Relaxed structures from a DFT study of CH3CH2CHC adsorbed on Al/Ir-terminated IrAl(110)

They can include metastable forms and reference structures, such as a clean host or a free molecule. Learned potentials proposed many of the starting structures, and made any amorphous part.

A slab (Al32C4H6Ir32), relaxed in rev-vdW-DF2 with the first 32 atoms held:
74
Lattice="10.4141 0 0 -3.4714 9.8185 0 0 0 25" pbc="T T F"
Ir 0.868 1.227 6
Al 3.471 1.227 6
Ir 6.075 1.227 6
Al 8.678 1.227 6
Al 0 3.682 6
Ir 2.603 3.682 6
Al 5.207 3.682 6
Ir 7.81 3.682 6
Ir -0.868 6.136 6
Al 1.736 6.136 6
Ir 4.339 6.136 6
Al 6.943 6.136 6
Al -1.736 8.591 6
Ir 0.868 8.591 6
Al 3.471 8.591 6
Ir 6.075 8.591 6
Al 0 0 8.126
Ir 2.603 0 8.126
Al 5.207 0 8.126
Ir 7.81 0 8.126
Ir -0.868 2.455 8.126
Al 1.736 2.455 8.126
Ir 4.339 2.455 8.126
Al 6.943 2.455 8.126
Al -1.736 4.909 8.126
Ir 0.868 4.909 8.126
Al 3.471 4.909 8.126
Ir 6.075 4.909 8.126
Ir -2.603 7.364 8.126
Al 0 7.364 8.126
Ir 2.603 7.364 8.126
Al 5.207 7.364 8.126
Ir 0.876 1.22 10.197
Ir 6.07 1.246 10.223
Al 0 3.683 10.247
Ir 2.607 3.663 10.209
Ir 7.793 3.68 10.221
Ir -0.876 6.139 10.199
Ir 4.358 6.14 10.21
Ir 0.863 8.598 10.199
Al 3.471 8.591 10.247
Ir 6.084 8.586 10.198
Al 3.473 1.224 10.275
Al 8.692 1.219 10.284
Al 5.196 3.69 10.278
Al 1.734 6.138 10.282
Al 6.946 6.134 10.277
Al -1.736 8.59 10.273
Ir 2.602 0.013 12.282
Ir -0.815 2.489 12.267
Ir 0.819 4.9 12.272
Ir 2.596 7.414 12.273
Ir 7.795 7.356 12.283
Ir 4.324 9.763 12.268
Ir 4.331 2.568 12.368
Ir 5.969 4.87 12.371
Al 10.397 0.012 12.493
Al 5.193 0.053 12.501
Al 8.625 4.902 12.516
Al 3.358 4.99 12.494
Al 0.001 7.363 12.501
Al 7.107 2.35 12.553
Al 1.76 2.47 12.564
Al 5.2 7.335 12.561
C 5.683 3.331 13.734
C 6.262 2.931 14.899
H 5.129 1.14 15.18
H 7.571 0.464 15.347
H 7.041 3.575 15.333
C 5.858 1.752 15.738
C 7.049 0.913 16.207
H 5.312 2.144 16.618
H 7.776 1.527 16.76
H 6.716 0.099 16.867

A slab (Al32C4H6Ir32), relaxed in rev-vdW-DF2 with the first 32 atoms held:
74
Lattice="10.4141 0 0 -3.4714 9.8185 0 0 0 25" pbc="T T F"
Ir 0.868 1.227 6
Al 3.471 1.227 6
Ir 6.075 1.227 6
Al 8.678 1.227 6
Al 0 3.682 6
Ir 2.603 3.682 6
Al 5.207 3.682 6
Ir 7.81 3.682 6
Ir -0.868 6.136 6
Al 1.736 6.136 6
Ir 4.339 6.136 6
Al 6.943 6.136 6
Al -1.736 8.591 6
Ir 0.868 8.591 6
Al 3.471 8.591 6
Ir 6.075 8.591 6
Al 0 0 8.126
Ir 2.603 0 8.126
Al 5.207 0 8.126
Ir 7.81 0 8.126
Ir -0.868 2.455 8.126
Al 1.736 2.455 8.126
Ir 4.339 2.455 8.126
Al 6.943 2.455 8.126
Al -1.736 4.909 8.126
Ir 0.868 4.909 8.126
Al 3.471 4.909 8.126
Ir 6.075 4.909 8.126
Ir -2.603 7.364 8.126
Al 0 7.364 8.126
Ir 2.603 7.364 8.126
Al 5.207 7.364 8.126
Ir 0.863 1.234 10.199
Al 3.471 1.228 10.247
Ir 6.084 1.222 10.197
Ir 2.599 3.701 10.222
Ir 7.818 3.675 10.198
Ir -0.865 6.118 10.209
Ir 4.322 6.134 10.222
Al 6.942 6.137 10.248
Ir 0.886 8.595 10.21
Ir 6.067 8.594 10.199
Al 8.678 1.227 10.274
Al 0.002 3.679 10.275
Al 5.219 3.674 10.284
Al 1.725 6.145 10.278
Al -1.737 8.592 10.281
Al 3.475 8.589 10.274
Ir 2.595 0.051 12.272
Ir 4.325 2.4 12.267
Ir -0.868 2.47 12.282
Ir 6.125 4.941 12.269
Ir 7.761 7.356 12.272
Ir 4.323 9.81 12.282
Ir 0.86 5.025 12.368
Ir 2.499 7.328 12.369
Al -0.001 0.001 12.499
Al 1.725 2.51 12.504
Al 6.925 2.465 12.495
Al -0.113 7.445 12.492
Al 5.153 7.355 12.514
Al 3.634 4.8 12.568
Al -1.713 4.926 12.563
Al 1.728 9.792 12.562
C 2.206 5.796 13.735
C 2.781 5.397 14.902
H 1.684 3.581 15.156
H 3.554 6.043 15.344
C 2.332 4.244 15.752
H 3.212 3.658 16.07
H 0.656 5.283 16.68
C 1.561 4.738 16.985
H 1.26 3.89 17.616
H 2.176 5.416 17.595

A slab (Al32C4H6Ir32), relaxed in rev-vdW-DF2 with the first 32 atoms held:
74
Lattice="10.4141 0 0 -3.4714 9.8185 0 0 0 25" pbc="T T F"
Ir 0.868 1.227 6
Al 3.471 1.227 6
Ir 6.075 1.227 6
Al 8.678 1.227 6
Al 0 3.682 6
Ir 2.603 3.682 6
Al 5.207 3.682 6
Ir 7.81 3.682 6
Ir -0.868 6.136 6
Al 1.736 6.136 6
Ir 4.339 6.136 6
Al 6.943 6.136 6
Al -1.736 8.591 6
Ir 0.868 8.591 6
Al 3.471 8.591 6
Ir 6.075 8.591 6
Al 0 0 8.126
Ir 2.603 0 8.126
Al 5.207 0 8.126
Ir 7.81 0 8.126
Ir -0.868 2.455 8.126
Al 1.736 2.455 8.126
Ir 4.339 2.455 8.126
Al 6.943 2.455 8.126
Al -1.736 4.909 8.126
Ir 0.868 4.909 8.126
Al 3.471 4.909 8.126
Ir 6.075 4.909 8.126
Ir -2.603 7.364 8.126
Al 0 7.364 8.126
Ir 2.603 7.364 8.126
Al 5.207 7.364 8.126
Ir 0.856 1.233 10.197
Al 3.474 1.227 10.244
Ir 6.083 1.217 10.195
Ir 2.583 3.684 10.207
Ir 7.824 3.672 10.197
Ir -0.828 6.13 10.238
Ir 4.348 6.146 10.204
Al 6.953 6.13 10.246
Ir 0.871 8.571 10.244
Ir 6.072 8.592 10.195
Al 8.677 1.216 10.278
Al 0.001 3.678 10.284
Al 5.212 3.675 10.274
Al 1.754 6.145 10.286
Al -1.745 8.593 10.283
Al 3.471 8.592 10.252
Ir 2.604 0.071 12.264
Ir 4.358 2.405 12.265
Ir 9.548 2.436 12.285
Ir 6.134 4.895 12.27
Ir 7.75 7.332 12.267
Ir 4.324 9.762 12.278
Al -1.689 4.909 12.444
Ir 1.014 4.873 12.377
Ir 2.689 7.265 12.373
Al 6.944 2.418 12.504
Al 3.604 4.825 12.475
Al 1.738 9.781 12.506
Al 6.944 9.795 12.498
Al 1.761 2.457 12.551
Al 5.215 7.328 12.593
Al -0.198 7.521 12.607
C 1.184 6.62 13.642
C 1.233 5.555 14.564
H 2.22 5.24 14.94
H -0.321 3.173 15.044
H -0.84 5.632 15.134
C 0.115 5.248 15.536
C -0.006 3.775 15.915
H 0.956 3.372 16.268
H 0.318 5.838 16.451
H -0.748 3.634 16.714

A slab (Al32C4H6Ir32), relaxed in rev-vdW-DF2 with the first 32 atoms held:
74
Lattice="10.4141 0 0 -3.4714 9.8185 0 0 0 25" pbc="T T F"
Ir 0.868 1.227 6
Al 3.471 1.227 6
Ir 6.075 1.227 6
Al 8.678 1.227 6
Al 0 3.682 6
Ir 2.603 3.682 6
Al 5.207 3.682 6
Ir 7.81 3.682 6
Ir -0.868 6.136 6
Al 1.736 6.136 6
Ir 4.339 6.136 6
Al 6.943 6.136 6
Al -1.736 8.591 6
Ir 0.868 8.591 6
Al 3.471 8.591 6
Ir 6.075 8.591 6
Al 0 0 8.126
Ir 2.603 0 8.126
Al 5.207 0 8.126
Ir 7.81 0 8.126
Ir -0.868 2.455 8.126
Al 1.736 2.455 8.126
Ir 4.339 2.455 8.126
Al 6.943 2.455 8.126
Al -1.736 4.909 8.126
Ir 0.868 4.909 8.126
Al 3.471 4.909 8.126
Ir 6.075 4.909 8.126
Ir -2.603 7.364 8.126
Al 0 7.364 8.126
Ir 2.603 7.364 8.126
Al 5.207 7.364 8.126
Ir 0.865 1.246 10.21
Al 3.472 1.227 10.247
Ir 6.094 1.229 10.222
Ir 2.595 3.688 10.197
Ir 7.814 3.664 10.222
Ir -0.863 6.13 10.199
Ir 4.33 6.141 10.198
Al 6.944 6.136 10.248
Ir 0.876 8.589 10.199
Ir 6.056 8.588 10.209
Al 8.69 1.22 10.277
Al -0.003 3.684 10.274
Al 5.195 3.691 10.284
Al 1.735 6.136 10.274
Al -1.734 8.59 10.281
Al 3.468 8.591 10.274
Ir 2.654 0.009 12.272
Ir 4.292 2.423 12.267
Ir 0.865 4.891 12.282
Ir 6.088 4.967 12.269
Ir 7.819 7.315 12.272
Ir 2.618 7.369 12.282
Ir 7.921 0.029 12.367
Ir 9.546 2.343 12.369
Al 5.263 0.008 12.502
Al 3.487 4.896 12.495
Al 8.688 4.855 12.515
Al 0.001 7.364 12.499
Al -3.357 9.738 12.492
Al 1.713 2.439 12.562
Al 6.786 2.572 12.57
Al 5.215 7.391 12.563
C 8.2 1.554 13.734
C 7.638 1.949 14.908
H 6.189 0.388 15.11
H 7.995 2.885 15.361
C 6.706 1.124 15.749
H 5.939 1.777 16.197
H 4.733 9.505 16.404
C 7.476 0.379 16.849
H 8.023 1.079 17.498
H 3.314 9.618 17.478

A slab (Al32C4H6Ir32), relaxed in rev-vdW-DF2 with the first 32 atoms held:
74
Lattice="10.4141 0 0 -3.4714 9.8185 0 0 0 25" pbc="T T F"
Ir 0.868 1.227 6
Al 3.471 1.227 6
Ir 6.075 1.227 6
Al 8.678 1.227 6
Al 0 3.682 6
Ir 2.603 3.682 6
Al 5.207 3.682 6
Ir 7.81 3.682 6
Ir -0.868 6.136 6
Al 1.736 6.136 6
Ir 4.339 6.136 6
Al 6.943 6.136 6
Al -1.736 8.591 6
Ir 0.868 8.591 6
Al 3.471 8.591 6
Ir 6.075 8.591 6
Al 0 0 8.126
Ir 2.603 0 8.126
Al 5.207 0 8.126
Ir 7.81 0 8.126
Ir -0.868 2.455 8.126
Al 1.736 2.455 8.126
Ir 4.339 2.455 8.126
Al 6.943 2.455 8.126
Al -1.736 4.909 8.126
Ir 0.868 4.909 8.126
Al 3.471 4.909 8.126
Ir 6.075 4.909 8.126
Ir -2.603 7.364 8.126
Al 0 7.364 8.126
Ir 2.603 7.364 8.126
Al 5.207 7.364 8.126
Ir 0.883 1.218 10.196
Ir 6.054 1.23 10.209
Al 0.011 3.675 10.244
Ir 2.643 3.675 10.236
Ir 7.818 3.692 10.205
Ir -0.871 6.137 10.196
Ir 4.345 6.114 10.243
Ir 0.857 8.597 10.195
Al 3.474 8.59 10.242
Ir 6.083 8.579 10.195
Al 3.474 1.225 10.292
Al 8.685 1.22 10.274
Al 5.224 3.688 10.292
Al 1.727 6.139 10.282
Al 6.944 6.137 10.257
Al -1.736 8.581 10.276
Ir -0.807 2.442 12.268
Ir 0.809 4.872 12.265
Ir 7.801 7.315 12.279
Ir 2.608 7.435 12.261
Ir -0.87 9.794 12.286
Ir 4.358 9.767 12.263
Ir 4.491 2.411 12.39
Ir 6.166 4.804 12.381
Al 1.786 2.449 12.457
Al 7.08 2.37 12.475
Al 0.007 7.339 12.502
Al 5.213 7.323 12.504
Al 1.752 9.815 12.549
Al 6.942 9.786 12.505
Al 8.687 4.875 12.589
Al 3.278 5.062 12.578
C 4.652 4.175 13.639
C 4.611 3.13 14.585
H 6.723 2.835 14.965
H 3.631 2.952 15.055
H 5.728 0.529 15.217
C 5.751 2.695 15.474
C 5.622 1.277 16.02
H 5.767 3.407 16.324
H 4.642 1.122 16.495
H 6.403 1.069 16.765
